Relaxed structures from a DFT study of these cases:
- (cyclopentadienyl)trimethoxohafnium adsorbed on amorphous Ta2O5 with 4.7 OH per nm²
- the reaction HfCp(OMe)3 → HfC8H14O3(H)* (in which the surface's O-H bond parts, with what it took from the surface in brackets; HfCp(OMe)3 = (cyclopentadienyl)trimethoxohafnium) on amorphous Ta2O5 with 4.7 OH per nm²
- the reaction O-H* + HfCp(OMe)3 → O-Hf(C5H5)(OMe)2* + MeOH (HfCp(OMe)3 = (cyclopentadienyl)trimethoxohafnium) on amorphous Ta2O5 with 4.7 OH per nm²
- the reaction HfCp(OMe)3 → Hf(C5H5)(OMe)2* + OMe* (HfCp(OMe)3 = (cyclopentadienyl)trimethoxohafnium) on amorphous Ta2O5 with 4.7 OH per nm²
- the reaction O-H* + HfCp(OMe)3 → O-Hf(OMe)3* + CpH (HfCp(OMe)3 = (cyclopentadienyl)trimethoxohafnium) on amorphous Ta2O5 with 4.7 OH per nm²

They can include metastable forms and reference structures, such as a clean host or a free molecule. Learned potentials proposed many of the starting structures, and made any amorphous part.

A slab (C7H22HfO68Ta24), relaxed in r2SCAN+rVV10 with the first 49 atoms held:
122
Lattice="11.1278 0 0 -0.443 11.4116 0 0 0 35" pbc="T T F"
H 3.724 9.519 6
H 2.882 7.387 6.176
O 2.842 9.295 6.318
O 2.924 6.495 6.567
H 0.595 9.244 6.573
H 1.854 0.684 7.546
O 0.745 9.534 7.479
H 6.773 5.905 7.679
O 9.882 7.999 7.74
O 7.698 6.181 7.752
O 4.599 10.292 7.785
O 2.536 0.328 8.125
O 4.84 5.154 8.054
Ta 2.679 9.712 8.248
Ta 3.183 6.081 8.387
O 7.596 0.341 8.471
O 9.711 10.951 8.577
H 5.228 4.592 8.747
O 1.61 5.16 8.701
O 10.525 2.332 8.774
O 10.202 5.142 8.752
Ta 9.133 6.652 8.841
O 3.209 7.957 8.753
Ta 5.841 0.005 9.033
O 1.934 2.64 8.963
Ta 10.502 9.309 9.037
O 4.866 1.625 9.154
Ta 9.224 1.087 9.33
Ta 0.372 3.85 9.551
O 7.918 2.576 9.663
O 1.227 9.526 9.707
Ta 3.028 1.444 9.814
O 8.508 8.423 9.819
O 3.427 10.754 9.916
O -0.254 7.551 10.128
O 3.652 5.792 10.381
O 8.093 5.994 10.474
O 5.946 4.169 10.618
O 5.814 10.594 10.649
Ta 7.89 4.029 10.814
O 9.86 3.814 10.904
O 9.649 0.663 11.041
O 5.704 8.032 10.97
O 10.435 9.963 11.014
O 1.763 1.004 11.234
O 3.557 2.826 11.165
O 1.224 3.877 11.188
Ta 7.494 7.897 11.373
O 2.809 8.551 11.393
Ta 4.33 4.617 11.549
Ta 0.807 8.428 11.546
Ta 4.38 9.508 11.612
Ta -0.203 11.405 12.215
O 1.22 6.763 12.421
O 7.693 9.41 12.476
O 3.778 11.194 12.527
O -0.042 2.027 12.578
O 8.004 3.482 12.567
Ta 1.952 2.719 12.721
O 10.198 8.089 12.709
O 0.99 9.977 12.726
O 5.357 5.59 12.834
Ta 10.012 3.573 12.992
O 2.925 4.594 12.964
O 9.942 5.413 13.026
O 7.71 6.82 12.991
O 4.834 8.976 13.342
O 3.576 2.282 13.684
O 9.704 11.11 13.693
O 1.64 0.861 13.771
O 0.787 3.919 13.849
Ta 1.741 5.832 14.02
Ta 3.49 0.375 14.093
Ta 9.646 7.019 14.088
O 3.072 7.136 14.248
Ta 8.193 10.173 14.16
Ta 6.495 5.928 14.29
O 6.723 11.35 14.266
O 9.319 3.179 14.746
O 0.144 6.672 14.924
O 6.362 4.2 15.04
O 8.661 8.504 14.967
O 2.935 10.055 15.012
Ta 4.029 8.514 15.144
O 8.307 5.739 15.206
O 5.66 7.185 15.301
O 4.838 0.802 15.485
O 2.287 5.287 15.859
Ta 8.04 3.819 15.968
Ta 6.553 0.383 16.09
O 5.447 9.685 16.117
O 8.001 10.749 16.187
H 1.698 4.693 16.335
O 7.38 2.057 16.357
H 6.132 9.116 16.487
H 2.94 6.914 16.748
O 3.37 7.791 16.797
H 7.583 7.567 16.855
H 8.366 10.261 16.93
H 4.839 3.752 16.971
H 4.85 5.519 17.133
O 9.149 4.296 17.459
C 5.181 4.583 17.586
O 6.609 4.553 17.662
H 10.057 7.424 17.827
C 7.835 7.515 17.904
O 6.334 0.105 17.986
H 5.464 10.735 18.342
C 9.149 7.417 18.415
H 4.768 4.494 18.593
Hf 8.082 5.191 18.829
H 5.85 7.45 18.911
C 6.929 7.429 18.992
C 9.057 7.27 19.825
C 7.686 7.294 20.18
O 8.08 4.111 20.393
H 9.887 7.168 20.509
H 7.291 7.191 21.18
C 8.061 3.438 21.615
H 7.182 2.79 21.672
H 8.955 2.816 21.716
H 8.031 4.147 22.448

A slab (C7H22HfO68Ta24), relaxed in r2SCAN+rVV10 with the first 49 atoms held:
122
Lattice="11.1278 0 0 -0.443 11.4116 0 0 0 35" pbc="T T F"
H 3.724 9.519 6
H 2.882 7.387 6.176
O 2.842 9.295 6.318
O 2.924 6.495 6.567
H 0.595 9.244 6.573
H 1.854 0.684 7.546
O 0.745 9.534 7.479
H 6.773 5.905 7.679
O 9.882 7.999 7.74
O 7.698 6.181 7.752
O 4.599 10.292 7.785
O 2.536 0.328 8.125
O 4.84 5.154 8.054
Ta 2.679 9.712 8.248
Ta 3.183 6.081 8.387
O 7.596 0.341 8.471
O 9.711 10.951 8.577
H 5.228 4.592 8.747
O 1.61 5.16 8.701
O 10.525 2.332 8.774
O 10.202 5.142 8.752
Ta 9.133 6.652 8.841
O 3.209 7.957 8.753
Ta 5.841 0.005 9.033
O 1.934 2.64 8.963
Ta 10.502 9.309 9.037
O 4.866 1.625 9.154
Ta 9.224 1.087 9.33
Ta 0.372 3.85 9.551
O 7.918 2.576 9.663
O 1.227 9.526 9.707
Ta 3.028 1.444 9.814
O 8.508 8.423 9.819
O 3.427 10.754 9.916
O -0.254 7.551 10.128
O 3.652 5.792 10.381
O 8.093 5.994 10.474
O 5.946 4.169 10.618
O 5.814 10.594 10.649
Ta 7.89 4.029 10.814
O 9.86 3.814 10.904
O 9.649 0.663 11.041
O 5.704 8.032 10.97
O 10.435 9.963 11.014
O 1.763 1.004 11.234
O 3.557 2.826 11.165
O 1.224 3.877 11.188
Ta 7.494 7.897 11.373
O 2.809 8.551 11.393
Ta 4.326 4.609 11.548
Ta 0.808 8.434 11.542
Ta 4.377 9.511 11.61
Ta -0.215 11.407 12.221
O 1.223 6.767 12.41
O 7.695 9.407 12.473
O 3.764 11.195 12.518
O -0.046 2.032 12.563
O 8.007 3.512 12.592
Ta 1.951 2.714 12.716
O 10.196 8.097 12.698
O 0.988 9.984 12.725
O 5.367 5.516 12.881
Ta 10.033 3.589 12.993
O 2.925 4.589 12.956
O 9.972 5.428 12.979
O 7.693 6.822 12.986
O 4.824 8.991 13.344
O 3.567 2.27 13.679
O 9.686 11.109 13.692
O 1.616 0.867 13.772
O 0.797 3.922 13.842
Ta 1.745 5.835 14.006
Ta 3.462 0.36 14.085
Ta 9.654 7.012 14.067
O 3.091 7.124 14.223
Ta 8.186 10.15 14.168
Ta 6.483 5.957 14.316
O 6.682 11.282 14.259
O 9.423 3.196 14.779
O 0.148 6.667 14.908
O 8.662 8.479 14.963
O 2.887 10.04 14.999
O 8.326 5.691 15.121
Ta 4.006 8.522 15.136
O 6.27 4.319 15.292
O 5.686 7.26 15.274
O 4.797 0.772 15.48
O 2.288 5.289 15.84
Ta 8.012 3.789 15.89
Ta 6.513 0.346 16.078
O 7.343 2.032 16.221
O 5.386 9.685 16.163
O 7.975 10.728 16.186
H 1.715 4.692 16.329
H 6.04 9.11 16.583
H 2.957 6.859 16.706
O 3.362 7.749 16.768
H 7.811 7.375 16.92
H 8.345 10.258 16.938
H 4.442 4.046 17.036
O 8.475 4.325 17.594
O 6.356 0.15 17.98
H 5.355 7.31 18.039
C 7.589 7.357 17.977
C 4.394 4.211 18.114
H 3.824 5.128 18.298
H 5.568 10.798 18.447
H 3.878 3.369 18.585
O 5.688 4.327 18.647
C 6.302 7.327 18.566
H 9.626 7.31 18.886
C 8.553 7.318 19.019
Hf 7.362 5.102 19.088
C 6.473 7.267 19.973
C 7.862 7.273 20.251
O 7.972 4.209 20.659
H 5.679 7.215 20.703
H 8.312 7.219 21.231
H 9.253 3.205 21.898
C 8.378 3.86 21.944
H 7.577 3.329 22.468
H 8.644 4.749 22.527

A slab (C3H20HfO69Ta24), relaxed in r2SCAN+rVV10 with the first 49 atoms held:
117
Lattice="11.1278 0 0 -0.443 11.4116 0 0 0 35" pbc="T T F"
H 3.724 9.519 6
H 2.882 7.387 6.176
O 2.842 9.295 6.318
O 2.924 6.495 6.567
H 0.595 9.244 6.573
H 1.854 0.684 7.546
O 0.745 9.534 7.479
H 6.773 5.905 7.679
O 9.882 7.999 7.74
O 7.698 6.181 7.752
O 4.599 10.292 7.785
O 2.536 0.328 8.125
O 4.84 5.154 8.054
Ta 2.679 9.712 8.248
Ta 3.183 6.081 8.387
O 7.596 0.341 8.471
O 9.711 10.951 8.577
H 5.228 4.592 8.747
O 1.61 5.16 8.701
O 10.525 2.332 8.774
O 10.202 5.142 8.752
Ta 9.133 6.652 8.841
O 3.209 7.957 8.753
Ta 5.841 0.005 9.033
O 1.934 2.64 8.963
Ta 10.502 9.309 9.037
O 4.866 1.625 9.154
Ta 9.224 1.087 9.33
Ta 0.372 3.85 9.551
O 7.918 2.576 9.663
O 1.227 9.526 9.707
Ta 3.028 1.444 9.814
O 8.508 8.423 9.819
O 3.427 10.754 9.916
O -0.254 7.551 10.128
O 3.652 5.792 10.381
O 8.093 5.994 10.474
O 5.946 4.169 10.618
O 5.814 10.594 10.649
Ta 7.89 4.029 10.814
O 9.86 3.814 10.904
O 9.649 0.663 11.041
O 5.704 8.032 10.97
O 10.435 9.963 11.014
O 1.763 1.004 11.234
O 3.557 2.826 11.165
O 1.224 3.877 11.188
Ta 7.494 7.897 11.373
O 2.809 8.551 11.393
Ta 4.333 4.599 11.544
Ta 0.799 8.436 11.565
Ta 4.365 9.523 11.553
Ta -0.221 11.401 12.232
O 7.657 9.403 12.485
O 3.807 11.195 12.51
O -0.058 2.014 12.6
O 7.958 3.51 12.57
O 1.26 6.842 12.564
Ta 1.92 2.719 12.721
O 10.202 8.076 12.712
O 1.006 9.981 12.717
O 5.396 5.455 12.896
Ta 9.966 3.563 13.037
O 2.93 4.641 12.991
O 9.921 5.406 13.032
O 7.692 6.822 13.025
O 4.847 8.956 13.273
O 3.574 2.328 13.66
O 9.716 10.998 13.67
O 1.673 0.87 13.773
O 0.774 3.922 13.833
Ta 3.553 0.428 14.074
Ta 1.781 5.794 14.086
Ta 9.587 7.032 14.081
O 7.405 0.286 14.169
Ta 8.123 10.196 14.179
Ta 6.52 5.849 14.347
O 2.998 7.239 14.542
O 9.263 3.146 14.725
O 0.049 6.539 15.024
O 8.689 8.518 14.986
O 3.057 10.118 15.023
Ta 4.175 8.59 15.057
O 8.352 5.734 15.233
O 4.99 0.878 15.341
O 6.417 4.194 15.275
O 5.608 7.079 15.297
O 6.101 9.676 15.393
O 2.029 5.237 15.91
Ta 6.704 0.479 15.985
Ta 8.11 3.879 16.127
H 6.438 9.167 16.142
H 0.136 8.974 16.172
O 8.221 10.958 16.152
O 7.483 2.101 16.546
H 10.279 2.134 16.607
H 0.698 2.952 16.785
O 10.143 4.204 16.913
H 8.473 10.38 16.878
O 4.165 8.598 17.026
Hf 0.51 5.676 17.076
C 10.795 2.926 17.152
C 0.233 8.832 17.256
H 4.477 7.811 17.484
O 0.094 7.485 17.617
H 1.211 9.215 17.562
O 5.749 11.099 17.643
H 5.181 10.317 17.726
O 7.706 4.59 17.849
H 10.587 9.429 17.754
H 10.795 2.717 18.222
H 8.305 4.875 18.541
O 1.167 5.006 18.742
H 2.795 4.252 19.738
C 1.804 4.674 19.935
H 1.218 3.931 20.487
H 1.92 5.558 20.57

A slab (C3H20HfO69Ta24), relaxed in r2SCAN+rVV10 with the first 49 atoms held:
117
Lattice="11.1278 0 0 -0.443 11.4116 0 0 0 35" pbc="T T F"
H 3.724 9.519 6
H 2.882 7.387 6.176
O 2.842 9.295 6.318
O 2.924 6.495 6.567
H 0.595 9.244 6.573
H 1.854 0.684 7.546
O 0.745 9.534 7.479
H 6.773 5.905 7.679
O 9.882 7.999 7.74
O 7.698 6.181 7.752
O 4.599 10.292 7.785
O 2.536 0.328 8.125
O 4.84 5.154 8.054
Ta 2.679 9.712 8.248
Ta 3.183 6.081 8.387
O 7.596 0.341 8.471
O 9.711 10.951 8.577
H 5.228 4.592 8.747
O 1.61 5.16 8.701
O 10.525 2.332 8.774
O 10.202 5.142 8.752
Ta 9.133 6.652 8.841
O 3.209 7.957 8.753
Ta 5.841 0.005 9.033
O 1.934 2.64 8.963
Ta 10.502 9.309 9.037
O 4.866 1.625 9.154
Ta 9.224 1.087 9.33
Ta 0.372 3.85 9.551
O 7.918 2.576 9.663
O 1.227 9.526 9.707
Ta 3.028 1.444 9.814
O 8.508 8.423 9.819
O 3.427 10.754 9.916
O -0.254 7.551 10.128
O 3.652 5.792 10.381
O 8.093 5.994 10.474
O 5.946 4.169 10.618
O 5.814 10.594 10.649
Ta 7.89 4.029 10.814
O 9.86 3.814 10.904
O 9.649 0.663 11.041
O 5.704 8.032 10.97
O 10.435 9.963 11.014
O 1.763 1.004 11.234
O 3.557 2.826 11.165
O 1.224 3.877 11.188
Ta 7.494 7.897 11.373
O 2.809 8.551 11.393
Ta 4.333 4.6 11.547
Ta 0.794 8.428 11.573
Ta 4.366 9.516 11.554
Ta -0.225 11.396 12.233
O 7.638 9.409 12.487
O 3.81 11.177 12.526
O -0.051 2.008 12.594
O 7.962 3.551 12.578
O 1.255 6.862 12.598
Ta 1.929 2.706 12.716
O 10.169 8.075 12.688
O 0.998 9.975 12.724
O 5.402 5.45 12.894
Ta 9.984 3.57 13.021
O 2.935 4.636 13.001
O 7.7 6.815 13.016
O 9.984 5.413 13.059
O 4.845 8.925 13.272
O 3.583 2.305 13.655
O 9.701 11.005 13.665
O 1.673 0.859 13.781
O 0.781 3.9 13.824
Ta 3.548 0.408 14.087
Ta 1.784 5.778 14.112
Ta 9.585 7.049 14.085
O 7.392 0.304 14.19
Ta 8.105 10.207 14.175
Ta 6.548 5.814 14.338
O 3.038 7.171 14.588
O 9.265 3.121 14.698
O 8.676 8.529 14.977
O 3.081 10.081 15.02
O 0.055 6.649 15.073
Ta 4.203 8.556 15.06
O 8.387 5.693 15.187
O 6.435 4.152 15.258
O 5.657 7.059 15.294
O 4.977 0.863 15.369
O 6.11 9.671 15.383
O 1.88 5.179 15.905
Ta 6.693 0.469 16.01
H 0.386 2.569 15.975
Ta 8.125 3.827 16.119
H 6.457 9.157 16.124
O 8.213 10.961 16.159
O 7.469 2.094 16.617
C 10.951 2.67 16.904
O 10.228 3.929 16.922
H 8.457 10.374 16.881
H 10.242 1.844 16.982
Hf 0.246 5.619 17.009
O 4.216 8.576 17.032
H 4.519 7.786 17.492
H 9.94 8.891 17.58
O 5.742 11.054 17.644
O 7.858 4.757 17.748
O 9.997 6.838 17.688
H 5.184 10.261 17.716
H 0.498 2.649 17.761
H 8.368 8.082 17.785
H 8.481 5.414 18.094
C 9.429 8.053 18.07
H 3.284 5.105 18.159
O 1.301 5.466 18.607
C 2.635 5.321 19.017
H 9.502 8.19 19.154
H 2.98 6.237 19.508
H 2.718 4.5 19.734

A slab (C8H26HfO69Ta24), relaxed in r2SCAN+rVV10 with the first 49 atoms held:
128
Lattice="11.1278 0 0 -0.443 11.4116 0 0 0 35" pbc="T T F"
H 3.724 9.519 6
H 2.882 7.387 6.176
O 2.842 9.295 6.318
O 2.924 6.495 6.567
H 0.595 9.244 6.573
H 1.854 0.684 7.546
O 0.745 9.534 7.479
H 6.773 5.905 7.679
O 9.882 7.999 7.74
O 7.698 6.181 7.752
O 4.599 10.292 7.785
O 2.536 0.328 8.125
O 4.84 5.154 8.054
Ta 2.679 9.712 8.248
Ta 3.183 6.081 8.387
O 7.596 0.341 8.471
O 9.711 10.951 8.577
H 5.228 4.592 8.747
O 1.61 5.16 8.701
O 10.525 2.332 8.774
O 10.202 5.142 8.752
Ta 9.133 6.652 8.841
O 3.209 7.957 8.753
Ta 5.841 0.005 9.033
O 1.934 2.64 8.963
Ta 10.502 9.309 9.037
O 4.866 1.625 9.154
Ta 9.224 1.087 9.33
Ta 0.372 3.85 9.551
O 7.918 2.576 9.663
O 1.227 9.526 9.707
Ta 3.028 1.444 9.814
O 8.508 8.423 9.819
O 3.427 10.754 9.916
O -0.254 7.551 10.128
O 3.652 5.792 10.381
O 8.093 5.994 10.474
O 5.946 4.169 10.618
O 5.814 10.594 10.649
Ta 7.89 4.029 10.814
O 9.86 3.814 10.904
O 9.649 0.663 11.041
O 5.704 8.032 10.97
O 10.435 9.963 11.014
O 1.763 1.004 11.234
O 3.557 2.826 11.165
O 1.224 3.877 11.188
Ta 7.494 7.897 11.373
O 2.809 8.551 11.393
Ta 4.327 4.601 11.531
Ta 0.889 8.497 11.51
Ta 4.41 9.517 11.613
Ta 0.199 0.03 12.214
O 1.041 6.83 12.4
O 7.751 9.398 12.445
O 3.733 11.226 12.447
O -0.07 2.063 12.551
O 7.99 3.541 12.588
Ta 1.927 2.699 12.71
O 0.965 9.964 12.738
O 5.315 5.537 12.85
O 2.91 4.562 12.923
Ta 10.028 3.643 13.016
O 7.616 6.84 13.032
O 9.889 5.495 13.235
O 4.82 9.077 13.355
O 9.933 8.351 13.539
O 9.682 11.179 13.608
O 1.582 0.859 13.737
O 3.515 2.257 13.744
O 0.771 3.932 13.805
Ta 1.766 5.846 13.935
Ta 3.436 0.322 14.034
O 3.035 7.233 13.993
Ta 8.554 9.781 14.19
Ta 6.423 5.952 14.295
Ta 9.635 6.855 14.629
O 9.342 3.141 14.741
O 7.108 10.821 14.804
O 0.331 6.519 14.987
O 2.78 10.051 14.996
O 6.147 4.146 15.059
Ta 3.878 8.5 15.122
O 8.168 5.545 15.216
O 5.448 7.128 15.246
O 4.89 0.613 15.33
O 8.23 8.256 15.38
H 10.518 0.701 15.526
H 3.311 4.612 15.622
O 2.538 5.187 15.658
Ta 7.789 3.559 15.77
O 9.628 10.142 16.016
Ta 6.43 0.087 16.244
O 7.332 1.8 16.182
O 5.22 9.523 16.285
C 10.248 11.394 16.323
H 0.198 11.244 16.428
H 2.863 6.715 16.54
O 3.081 7.672 16.632
H 5.864 8.902 16.695
H 10.512 5.055 16.846
O 9.791 7 16.75
H 10.277 0.382 17.25
C 10.599 6.002 17.382
H 0.522 6.289 17.371
Hf 8.737 8.758 17.447
O 7.398 10.524 17.454
O 8.065 4.138 17.557
H 8.09 5.094 17.693
O 7.039 7.793 17.765
O 5.746 0.375 18.055
H 4.898 0.798 18.204
H 5.437 6.61 18.248
H 7.024 10.639 18.337
H 10.256 5.848 18.406
H 0.196 10.388 18.542
C 6.091 7.362 18.702
H 0.298 7.769 18.881
H 5.454 8.194 19.03
C 10.542 9.788 18.977
C 10.592 8.393 19.155
C 9.309 10.248 19.485
H 8.967 11.272 19.478
H 6.569 6.924 19.587
C 9.378 7.981 19.753
H 9.101 6.971 20.016
C 8.588 9.135 19.963
H 7.599 9.154 20.396

A slab (H12O66Ta24), relaxed in r2SCAN+rVV10 with the first 49 atoms held:
102
Lattice="11.1278 0 0 -0.443 11.4116 0 0 0 35" pbc="T T F"
H 3.724 9.519 6
H 2.882 7.387 6.176
O 2.842 9.295 6.318
O 2.924 6.495 6.567
H 0.595 9.244 6.573
H 1.854 0.684 7.546
O 0.745 9.534 7.479
H 6.773 5.905 7.679
O 9.882 7.999 7.74
O 7.698 6.181 7.752
O 4.599 10.292 7.785
O 2.536 0.328 8.125
O 4.84 5.154 8.054
Ta 2.679 9.712 8.248
Ta 3.183 6.081 8.387
O 7.596 0.341 8.471
O 9.711 10.951 8.577
H 5.228 4.592 8.747
O 1.61 5.16 8.701
O 10.525 2.332 8.774
O 10.202 5.142 8.752
Ta 9.133 6.652 8.841
O 3.209 7.957 8.753
Ta 5.841 0.005 9.033
O 1.934 2.64 8.963
Ta 10.502 9.309 9.037
O 4.866 1.625 9.154
Ta 9.224 1.087 9.33
Ta 0.372 3.85 9.551
O 7.918 2.576 9.663
O 1.227 9.526 9.707
Ta 3.028 1.444 9.814
O 8.508 8.423 9.819
O 3.427 10.754 9.916
O -0.254 7.551 10.128
O 3.652 5.792 10.381
O 8.093 5.994 10.474
O 5.946 4.169 10.618
O 5.814 10.594 10.649
Ta 7.89 4.029 10.814
O 9.86 3.814 10.904
O 9.649 0.663 11.041
O 5.704 8.032 10.97
O 10.435 9.963 11.014
O 1.763 1.004 11.234
O 3.557 2.826 11.165
O 1.224 3.877 11.188
Ta 7.494 7.897 11.373
O 2.809 8.551 11.393
Ta 4.332 4.612 11.551
Ta 0.812 8.432 11.552
Ta 4.372 9.528 11.609
Ta -0.176 11.409 12.213
O 1.169 6.763 12.401
O 7.643 9.486 12.395
O 3.786 11.262 12.45
O -0.057 2.025 12.567
O 8.003 3.508 12.579
Ta 1.944 2.719 12.727
O 1.021 9.982 12.708
O 10.124 8.178 12.814
O 2.917 4.63 12.94
O 5.388 5.506 12.894
Ta 10.047 3.593 12.974
O 9.935 5.455 12.974
O 7.68 6.895 13.035
O 4.821 9.08 13.359
O 1.67 0.896 13.73
O 3.553 2.352 13.745
O 9.822 11.09 13.738
O 0.773 3.943 13.803
Ta 1.786 5.865 14.019
Ta 3.559 0.411 14.056
Ta 9.69 6.954 14.141
Ta 8.392 9.962 14.052
O 2.995 7.292 14.167
Ta 6.475 5.989 14.345
O 9.374 3.205 14.734
O 7.198 11.024 14.912
O 0.191 6.589 14.969
O 2.853 10.137 15.01
O 8.772 8.475 15.109
O 8.321 5.72 15.163
O 5.621 7.296 15.242
Ta 3.96 8.607 15.158
O 5.011 0.735 15.278
O 6.272 4.326 15.303
O 2.504 5.178 15.707
H 3.098 4.429 15.81
Ta 7.99 3.734 15.892
O 7.398 2.025 16.326
O 5.269 9.73 16.3
Ta 6.479 0.318 16.451
H 2.991 6.866 16.74
O 3.298 7.788 16.736
H 5.885 9.17 16.789
O 8.57 4.28 17.598
O 7.267 10.868 17.667
H 8.93 5.144 17.815
O 5.415 0.749 17.983
H 4.503 1.045 17.964
H 7.153 10.799 18.617

A slab (C8H26HfO69Ta24), relaxed in r2SCAN+rVV10 with the first 49 atoms held:
128
Lattice="11.1278 0 0 -0.443 11.4116 0 0 0 35" pbc="T T F"
H 3.724 9.519 6
H 2.882 7.387 6.176
O 2.842 9.295 6.318
O 2.924 6.495 6.567
H 0.595 9.244 6.573
H 1.854 0.684 7.546
O 0.745 9.534 7.479
H 6.773 5.905 7.679
O 9.882 7.999 7.74
O 7.698 6.181 7.752
O 4.599 10.292 7.785
O 2.536 0.328 8.125
O 4.84 5.154 8.054
Ta 2.679 9.712 8.248
Ta 3.183 6.081 8.387
O 7.596 0.341 8.471
O 9.711 10.951 8.577
H 5.228 4.592 8.747
O 1.61 5.16 8.701
O 10.525 2.332 8.774
O 10.202 5.142 8.752
Ta 9.133 6.652 8.841
O 3.209 7.957 8.753
Ta 5.841 0.005 9.033
O 1.934 2.64 8.963
Ta 10.502 9.309 9.037
O 4.866 1.625 9.154
Ta 9.224 1.087 9.33
Ta 0.372 3.85 9.551
O 7.918 2.576 9.663
O 1.227 9.526 9.707
Ta 3.028 1.444 9.814
O 8.508 8.423 9.819
O 3.427 10.754 9.916
O -0.254 7.551 10.128
O 3.652 5.792 10.381
O 8.093 5.994 10.474
O 5.946 4.169 10.618
O 5.814 10.594 10.649
Ta 7.89 4.029 10.814
O 9.86 3.814 10.904
O 9.649 0.663 11.041
O 5.704 8.032 10.97
O 10.435 9.963 11.014
O 1.763 1.004 11.234
O 3.557 2.826 11.165
O 1.224 3.877 11.188
Ta 7.494 7.897 11.373
O 2.809 8.551 11.393
Ta 0.818 8.46 11.525
Ta 4.339 4.61 11.55
Ta 4.378 9.519 11.625
Ta 0.237 0.007 12.213
O 1.257 6.728 12.343
O 7.733 9.416 12.456
O 3.79 11.247 12.512
O -0.057 2.029 12.564
O 7.99 3.499 12.58
Ta 1.93 2.724 12.712
O 1.011 9.997 12.704
O 10.279 8.093 12.75
O 2.919 4.617 12.93
O 5.387 5.45 12.936
Ta 10.016 3.592 12.995
O 9.927 5.442 12.951
O 7.687 6.849 13.013
O 4.762 8.998 13.355
O 1.64 0.878 13.74
O 9.731 11.11 13.702
O 3.523 2.355 13.765
O 0.773 3.949 13.783
Ta 1.714 5.864 13.925
Ta 3.5 0.407 14.086
Ta 9.64 6.996 14.075
Ta 8.214 10.164 14.153
O 6.736 11.32 14.228
Ta 6.466 5.959 14.392
O 2.933 7.214 14.367
O 9.423 3.204 14.754
O 0.153 6.535 14.914
O 8.677 8.492 14.962
O 2.894 10.126 15.019
O 8.342 5.722 15.138
Ta 3.975 8.57 15.221
H 3.164 4.153 15.278
O 5.602 7.275 15.285
O 4.851 0.829 15.451
O 6.27 4.443 15.501
O 2.585 4.853 15.618
H 11.004 1.391 15.712
Ta 8.105 3.839 15.975
Ta 6.571 0.399 16.054
O 5.463 9.721 16.092
O 7.358 2.072 16.231
O 8.035 10.783 16.163
H 6.146 9.123 16.417
C 0.157 1.697 16.722
O 0.79 2.942 16.694
H 4.543 3.007 16.883
O 3.345 8.025 16.901
H 8.425 10.346 16.924
H 0.429 8.072 17.012
H 0.825 0.931 17.141
H 2.681 7.347 17.207
H 10.377 1.736 17.338
Hf 1.762 4.388 17.509
O 8.809 4.197 17.559
O 1.412 6.368 17.612
H 10.508 6.787 17.638
C 4.031 3.344 17.773
C 0.351 7.279 17.762
O 6.357 0.158 17.949
H 4.67 5.474 17.916
H 10.158 4.207 18.247
C 4.112 4.646 18.33
H 5.483 10.804 18.333
H 2.88 1.548 18.4
C 3.161 2.576 18.577
O -0.088 4.343 18.749
H 0.386 7.743 18.755
C 3.284 4.684 19.473
C 2.683 3.405 19.618
H 9.84 5.597 19.873
C 10.766 5.03 19.97
H 3.115 5.544 20.103
H 0.458 5.714 20.185
H 1.984 3.115 20.388
H 10.666 4.31 20.785
